Relaxed point defects in Cu2ZnGeTe4 (I-4)

Each is one defect in a periodic cell, named by the atoms that it adds and removes. Nearby atoms may have rearranged, and its site needn't be the most stable one. Unless it was free, the lattice is the bulk crystal's, which may come from another functional.

One interstitial N atom (Cu12Ge6NTe24Zn6, charge +1), loosely relaxed in r2SCAN:
49
Lattice="3.011 -9.0331 -5.9976 3.011 9.0331 -5.9976 9.0331 -3.011 5.9976" pbc="T T T"
Cu 6.069 -2.947 -9.043
Ge 9.131 -0.192 -8.764
Cu 5.816 3.215 -8.715
Te 4.437 -4.316 -7.615
Te 4.44 1.54 -7.351
Te 7.525 -1.7 -7.324
Zn 5.815 -6.063 -6.31
Cu 3.188 -8.785 -5.888
Cu 8.987 -3.205 -5.864
Zn 12.032 -0.058 -5.913
Zn 6.018 -0.043 -5.935
N 4.699 -7.586 -5.798
Te 13.704 -4.405 -4.574
Te 7.4 -4.707 -4.543
Te 10.426 -1.584 -4.484
Te 4.411 -1.55 -4.502
Te 7.613 1.503 -4.525
Te 4.489 4.528 -4.504
Te 4.332 -7.585 -3.873
Cu 8.991 -6.068 -3.017
Ge 6.007 -3.052 -3.026
Ge 12.059 -2.997 -2.987
Cu 3.009 0.012 -3.018
Cu 9.023 -0.012 -2.989
Ge 6.065 3.009 -3.02
Ge 12.052 3.029 -2.97
Te 4.55 1.46 -1.555
Te 10.537 -10.569 -1.481
Te 10.508 -4.581 -1.537
Te 1.514 -1.401 -1.458
Te 7.481 -1.449 -1.506
Te 10.548 1.437 -1.498
Te 7.521 4.599 -1.493
Te 7.573 -7.483 -1.402
Te 4.556 -4.537 -1.382
Zn 9.088 3.064 -0.056
Cu 6.081 -6.03 0.039
Cu 11.991 -6.006 -0.023
Zn 9.026 -2.986 -0.044
Zn 3.021 -2.945 0.044
Cu 6.041 0.061 -0.032
Cu 11.998 0.053 0.068
Te 7.485 1.551 1.438
Te 10.595 -7.509 1.506
Te 7.499 -4.505 1.497
Te 4.635 -1.452 1.492
Te 10.568 -1.49 1.495
Cu 6.041 -3.006 2.998
Ge 9.002 0.037 2.963

One interstitial N atom (Cu12Ge6NTe24Zn6, charge -2, atomic moments summing to 0.8 μB), loosely relaxed in r2SCAN:
49
Lattice="3.011 -9.0331 -5.9976 3.011 9.0331 -5.9976 9.0331 -3.011 5.9976" pbc="T T T"
Cu 5.74 -3.172 -9.245
Ge 9.016 -0.011 -8.973
Cu 5.973 2.989 -8.981
Te 7.415 -1.649 -7.616
Te 4.388 1.735 -7.361
Te 4.56 -4.43 -7.283
Cu 8.993 -3.065 -6.146
Zn 5.939 -0.014 -6.088
Cu 9.023 3 -5.989
Zn 6.064 -6.086 -5.935
Zn 6.041 6.005 -5.94
Te 10.379 -1.531 -4.627
Te 7.59 1.405 -4.585
Te 4.428 -7.557 -4.499
Te 7.633 -4.529 -4.503
Te 4.448 -1.514 -4.459
Te 13.532 -4.242 -4.395
Te 4.658 4.417 -4.373
Cu 8.946 -0.127 -3.111
Cu 9.012 -6.03 -2.95
Ge 6.031 -3.058 -3.003
Ge 11.945 -2.836 -2.944
Cu 2.997 -0.082 -2.88
Ge 6.23 2.947 -2.922
Cu 9.06 6.023 -2.839
Te 10.462 1.405 -1.756
Te 10.666 -10.461 -1.622
Te 7.517 -7.473 -1.45
Te 4.5 -4.597 -1.484
Te 10.533 -4.565 -1.474
Te 7.506 -1.467 -1.478
Te 4.551 1.42 -1.468
Te 1.425 -1.494 -1.387
Te 7.665 4.466 -1.342
Zn 9.069 -9.173 -0.117
Cu 11.944 -11.951 -0.048
Zn 8.975 -3.058 0.013
Cu 5.985 -0.066 0.025
Cu 12.009 -5.976 0.062
Cu 11.773 0.334 0.191
Zn 9.335 2.791 0.28
N 10.779 1.721 1.342
Te 10.568 -7.568 1.435
Te 7.409 -4.517 1.519
Te 10.629 -1.662 1.501
Te 7.361 1.484 1.502
Te 4.589 -1.543 1.558
Ge 9.681 0.616 2.43
Ge 9.043 -6.044 2.936

One interstitial N atom (Cu12Ge6NTe24Zn6, atomic moments summing to 0.7 μB), loosely relaxed in r2SCAN:
49
Lattice="3.011 -9.0331 -5.9976 3.011 9.0331 -5.9976 9.0331 -3.011 5.9976" pbc="T T T"
Cu 6.009 -2.99 -9.007
Te 4.649 1.538 -7.617
Te 4.498 -4.409 -7.487
Te 7.553 -1.567 -7.509
Cu 3.198 2.97 -6.154
Zn 6.009 -5.969 -6.032
Cu 3.055 -2.963 -5.967
Cu 9.063 -2.994 -6.02
Zn 6.063 0 -6.003
Zn 12.035 -0.001 -5.994
Zn 5.993 6.027 -5.996
Te 13.621 -4.494 -4.56
Te 4.483 -7.516 -4.548
Te 7.534 -4.419 -4.532
Te 4.475 -1.459 -4.477
Te 10.455 -1.485 -4.496
Te 7.607 1.531 -4.504
Te 4.42 4.493 -4.513
Cu 3.083 -5.942 -3.08
Ge 12.058 -3.009 -3.05
Ge 6.027 -9.011 -3.009
Cu 8.854 -5.923 -2.988
Ge 6.051 -2.928 -2.97
Cu 9.025 0.012 -2.952
Ge 6.023 3.023 -3.009
Ge 12.04 3.006 -2.987
Cu 3.049 0.007 -2.923
Te 10.598 -4.665 -1.591
Te 10.551 -10.55 -1.501
Te 7.488 -7.443 -1.455
Te 4.541 -4.526 -1.493
Te 1.491 -1.427 -1.483
Te 4.527 1.486 -1.467
Te 7.536 4.6 -1.522
Te 7.55 -1.404 -1.393
Te 10.553 1.437 -1.44
Zn 9.088 -3.144 -0.142
Cu 12.05 -12.008 -0.018
Cu 6.019 -5.966 0.028
Cu 5.997 0.036 0.029
Zn 8.988 3.019 0.012
Te 10.913 -1.78 1.211
N 9.486 -0.417 1.42
Te 10.596 -7.479 1.459
Te 7.503 -4.484 1.49
Te 4.565 -1.487 1.475
Te 7.255 1.697 1.477
Cu 6.037 -2.966 2.986
Ge 8.831 0.246 2.977

One interstitial C atom (CCu12Ge6Te24Zn6, charge +2), loosely relaxed in r2SCAN:
49
Lattice="3.011 -9.0331 -5.9976 3.011 9.0331 -5.9976 9.0331 -3.011 5.9976" pbc="T T T"
Cu 6.044 -2.991 -9.051
Ge 8.981 -0.251 -9.102
Cu 5.674 3.268 -8.793
Te 4.442 -4.343 -7.593
Te 7.486 -1.648 -7.441
Te 4.458 1.532 -7.447
Zn 6.25 -5.681 -6.323
Zn 11.983 -0.027 -6.054
Cu 9.078 -3.013 -5.988
Zn 6.016 -0.017 -5.99
Cu 9.037 2.95 -6.048
Zn 6.034 6.006 -5.935
Cu 3.333 -8.864 -5.741
Te 4.307 -6.661 -4.563
Te 7.619 -4.464 -4.475
Te 13.636 -4.449 -4.512
Te 4.41 -1.518 -4.527
Te 10.45 -1.489 -4.496
Te 7.588 1.496 -4.532
Te 4.451 4.482 -4.506
C 4.718 -8.615 -4.438
Cu 8.994 -6.079 -3.001
Ge 5.993 -2.966 -3
Ge 12.004 -3.012 -3.01
Cu 2.984 0.004 -3.008
Cu 9.018 0.017 -2.98
Ge 6.049 2.994 -3.009
Ge 11.97 3.088 -2.965
Cu 9.133 5.974 -2.927
Te 7.427 -7.561 -1.61
Te 4.524 -4.578 -1.47
Te 10.494 -4.583 -1.516
Te 7.498 -1.411 -1.481
Te 4.514 1.436 -1.495
Te 10.532 1.46 -1.477
Te 7.524 4.561 -1.474
Te 10.642 -10.664 -1.398
Te 1.548 -1.423 -1.445
Cu 11.993 -5.999 -0.012
Zn 9.006 -3.002 -0.018
Cu 6.009 0.019 0.02
Cu 12.026 0.027 -0.002
Zn 9.042 3.02 0.02
Te 10.453 -7.417 1.444
Te 7.436 -4.532 1.453
Te 4.691 -1.605 1.504
Te 10.601 -1.509 1.457
Te 7.472 1.479 1.502
Ge 9.048 -0.043 2.986

One interstitial C atom (CCu12Ge6Te24Zn6, charge +4), loosely relaxed in r2SCAN:
49
Lattice="3.011 -9.0331 -5.9976 3.011 9.0331 -5.9976 9.0331 -3.011 5.9976" pbc="T T T"
Cu 6.075 -2.981 -9.064
Ge 9.067 -0.073 -8.983
Cu 5.985 3.011 -8.903
Te 4.56 -4.365 -7.555
Te 7.539 -1.614 -7.483
Te 4.515 1.537 -7.46
Zn 6.095 -5.91 -6.122
Cu 9.012 -3.058 -5.99
Cu 3.025 -3.047 -6.005
Zn 6.027 -0.046 -5.952
Cu 3.046 3.025 -6.015
Zn 11.878 0.043 -5.864
Te 4.439 -7.378 -4.538
Te 7.591 -4.533 -4.482
Te 13.613 -4.501 -4.525
Te 4.432 -1.556 -4.502
Te 10.422 -1.586 -4.47
Te 7.608 1.501 -4.528
Te 4.492 4.494 -4.526
Cu 9.039 -6.063 -3.003
Ge 12.037 -3.055 -2.958
Ge 6.016 -3.019 -2.963
Cu 2.99 -0.027 -2.996
Cu 9.02 -0.011 -2.996
Ge 6.033 2.981 -2.988
Ge 12.079 2.991 -2.975
Cu 8.979 5.845 -3.045
Te 10.511 -10.483 -1.551
Te 7.51 -7.465 -1.504
Te 4.518 -4.59 -1.458
Te 10.528 -4.645 -1.482
Te 7.535 -1.441 -1.48
Te 4.511 1.403 -1.501
Te 10.549 1.414 -1.505
Te 7.514 4.557 -1.453
Te 1.505 -1.423 -1.431
Cu 11.994 -11.95 -0.001
Cu 6.039 -6.026 0.008
Zn 9.051 -3.019 0.005
Cu 6.041 0.008 -0.018
Zn 9.069 3.006 -0.01
Zn 3.067 -2.98 0.072
C 11.669 -9.989 0.238
Te 10.662 -1.509 1.435
Te 7.483 1.503 1.449
Te 10.628 -7.581 1.472
Te 7.519 -4.544 1.484
Te 4.701 -1.508 1.533
Ge 9.151 0.078 2.895

One interstitial C atom (CCu12Ge6Te24Zn6, atomic moments summing to 1.3 μB), loosely relaxed in r2SCAN:
49
Lattice="3.011 -9.0331 -5.9976 3.011 9.0331 -5.9976 9.0331 -3.011 5.9976" pbc="T T T"
Cu 6.04 -2.955 -9.076
Ge 8.975 -0.26 -9.117
Cu 5.772 3.245 -8.812
Te 4.441 -4.301 -7.625
Te 7.514 -1.66 -7.433
Te 4.482 1.551 -7.448
Zn 6.107 -5.733 -6.228
Cu 9.083 -3.008 -5.954
Zn 6.036 -0.027 -6.004
Cu 3.299 -8.957 -5.763
Te 4.269 -6.746 -4.632
C 4.761 -8.736 -4.502
Te 7.627 -4.481 -4.489
Te 13.601 -4.433 -4.528
Te 4.424 -1.5 -4.512
Te 10.471 -1.471 -4.497
Te 7.577 1.52 -4.521
Te 4.462 4.515 -4.519
Cu 9.004 -6.062 -2.982
Ge 6.011 -2.992 -3.011
Ge 12.012 -2.993 -3.001
Cu 2.988 0.019 -2.993
Cu 9.023 0.034 -2.987
Ge 6.018 3.01 -2.993
Cu 9.122 5.953 -2.913
Te 7.429 -7.564 -1.598
Te 10.49 -4.56 -1.497
Te 4.532 -4.549 -1.452
Te 1.517 -1.443 -1.467
Te 7.493 -1.402 -1.494
Te 4.481 1.464 -1.465
Te 10.539 1.472 -1.476
Te 7.52 4.562 -1.457
Te 10.623 -10.674 -1.41
Zn 8.999 -9.047 -0.076
Cu 6.047 -6.074 -0.046
Cu 11.998 -5.986 -0.005
Zn 3.055 -2.99 0.035
Zn 8.999 -2.977 -0.012
Cu 5.994 0.015 0.018
Cu 12.035 0.024 0.005
Zn 9.036 3.015 0.028
Te 10.481 -7.438 1.466
Te 7.436 -4.525 1.459
Te 4.711 -1.62 1.523
Te 10.584 -1.484 1.477
Te 7.456 1.49 1.499
Ge 8.984 -5.958 2.999
Ge 9.016 -0.019 3.007

One interstitial C atom (CCu12Ge6Te24Zn6, charge -2), loosely relaxed in r2SCAN:
49
Lattice="3.011 -9.0331 -5.9976 3.011 9.0331 -5.9976 9.0331 -3.011 5.9976" pbc="T T T"
Cu 6.05 -2.919 -9.163
Cu 5.591 3.283 -8.744
Te 7.55 -1.481 -7.651
Te 4.468 -4.22 -7.643
Te 4.368 1.582 -7.38
Cu 9.083 -2.888 -6.146
Zn 5.891 -5.584 -5.989
Zn 6.08 0.055 -6.045
Zn 6.111 5.991 -5.893
Cu 3.443 -8.852 -5.677
C 5.325 -8.67 -5.088
Te 7.651 -4.297 -4.554
Te 13.633 -4.35 -4.594
Te 10.472 -1.439 -4.579
Te 7.568 1.588 -4.557
Te 4.409 -1.371 -4.459
Te 4.508 4.476 -4.479
Te 4.37 -6.826 -4.279
Ge 6.163 -9.274 -3.412
Cu 9.009 -5.953 -3.066
Cu 8.993 0.042 -3.075
Ge 12.065 2.919 -3.067
Ge 12.008 -2.952 -3.044
Ge 5.987 -2.929 -3.013
Cu 2.841 -0.076 -2.788
Ge 5.786 2.718 -2.804
Cu 9.303 5.77 -2.796
Te 7.484 -7.548 -1.718
Te 4.493 -4.544 -1.516
Te 10.477 -4.495 -1.52
Te 7.481 -1.333 -1.509
Te 10.492 1.422 -1.524
Te 7.46 4.491 -1.519
Te 10.739 -10.694 -1.382
Te 1.351 -1.614 -1.33
Te 3.82 1.079 -0.665
Zn 9.014 -9.082 -0.209
Cu 6.046 -6.083 -0.163
Zn 9.054 3.071 -0.052
Cu 12.037 -5.889 -0.003
Zn 8.983 -2.921 0.007
Cu 5.981 -0.058 0.124
Cu 11.944 0.077 0.097
Te 10.545 -7.528 1.322
Te 7.502 -4.634 1.411
Te 7.471 1.549 1.456
Te 4.92 -1.865 1.591
Te 10.577 -1.487 1.585
Ge 8.993 0.041 3.027

One interstitial C atom (CCu12Ge6Te24Zn6, charge -1, atomic moments summing to 0.7 μB), loosely relaxed in r2SCAN:
49
Lattice="3.011 -9.0331 -5.9976 3.011 9.0331 -5.9976 9.0331 -3.011 5.9976" pbc="T T T"
Cu 6.057 -2.901 -9.173
Cu 5.68 3.249 -8.713
Te 4.43 -4.177 -7.675
Te 7.546 -1.49 -7.633
Te 4.38 1.582 -7.371
Zn 5.887 -5.546 -6.079
Cu 9.066 -2.908 -6.114
Zn 6.095 0.059 -6.038
Zn 6.098 5.918 -5.919
Cu 3.502 -8.936 -5.815
C 5.337 -8.569 -5.026
Te 13.641 -4.346 -4.607
Te 10.459 -1.446 -4.554
Te 4.197 -6.811 -4.5
Te 7.617 -4.34 -4.55
Te 4.44 -1.383 -4.47
Te 7.563 1.584 -4.529
Te 4.503 4.471 -4.468
Ge 6.141 -9.255 -3.357
Cu 9.002 -5.978 -3.064
Ge 5.994 -2.939 -3.003
Ge 12.022 -2.948 -3.042
Cu 8.988 0.043 -3.047
Ge 11.986 2.921 -3.021
Cu 2.923 -0.026 -2.833
Ge 5.786 2.724 -2.791
Cu 9.24 5.793 -2.826
Te 7.506 -7.563 -1.692
Te 4.566 -4.589 -1.481
Te 10.474 -4.494 -1.531
Te 1.462 -1.639 -1.464
Te 7.47 -1.339 -1.494
Te 10.471 1.424 -1.476
Te 7.449 4.497 -1.51
Te 10.705 -10.699 -1.411
Te 3.831 1.098 -0.66
Zn 9.035 -9.08 -0.133
Cu 6.097 -6.122 -0.098
Cu 12.018 -5.869 0.006
Zn 8.999 -2.914 -0.002
Zn 9.029 3.089 -0.016
Cu 5.973 -0.067 0.133
Cu 11.956 0.079 0.098
Te 10.555 -7.481 1.405
Te 7.507 -4.604 1.43
Te 7.47 1.519 1.462
Te 4.841 -1.844 1.577
Te 10.592 -1.485 1.577
Ge 9.003 0.035 3.021

One interstitial C atom (CCu12Ge6Te24Zn6, charge +1, atomic moments summing to 0.6 μB), loosely relaxed in r2SCAN:
49
Lattice="3.011 -9.0331 -5.9976 3.011 9.0331 -5.9976 9.0331 -3.011 5.9976" pbc="T T T"
Cu 6.044 -2.956 -9.066
Ge 8.974 -0.272 -9.099
Cu 5.712 3.254 -8.836
Te 4.451 -4.324 -7.605
Te 4.473 1.545 -7.452
Te 7.512 -1.661 -7.422
Zn 6.175 -5.72 -6.233
Cu 9.096 -3.002 -5.965
Zn 6.034 -0.02 -6.003
Zn 6.06 5.994 -5.957
Cu 3.326 -8.935 -5.764
Te 4.248 -6.72 -4.641
Te 7.637 -4.463 -4.479
Te 13.606 -4.44 -4.531
Te 4.422 -1.505 -4.525
Te 10.473 -1.469 -4.497
Te 7.585 1.512 -4.529
Te 4.454 4.501 -4.51
C 4.63 -8.682 -4.353
Cu 9.006 -6.07 -2.993
Ge 6.01 -2.976 -3.018
Ge 12.008 -2.999 -3.005
Cu 3.003 0.024 -3.003
Cu 9.023 0.029 -2.986
Ge 6.036 3.005 -3
Ge 11.961 3.108 -2.97
Cu 9.115 5.978 -2.921
Te 7.434 -7.581 -1.616
Te 4.538 -4.59 -1.498
Te 10.497 -4.574 -1.51
Te 1.562 -1.43 -1.456
Te 7.5 -1.409 -1.49
Te 4.502 1.458 -1.468
Te 10.534 1.469 -1.471
Te 7.526 4.566 -1.467
Te 10.643 -10.671 -1.406
Zn 9.005 -9.049 -0.058
Cu 6.047 -6.086 -0.056
Cu 11.999 -5.993 -0.01
Zn 9.004 -3.001 -0.02
Cu 6.008 0.011 0.012
Cu 12.034 0.024 0
Zn 9.029 3.013 0.027
Te 10.448 -7.39 1.465
Te 7.421 -4.514 1.455
Te 4.691 -1.605 1.501
Te 10.593 -1.501 1.459
Te 7.465 1.476 1.505
Ge 9.046 -0.028 2.994
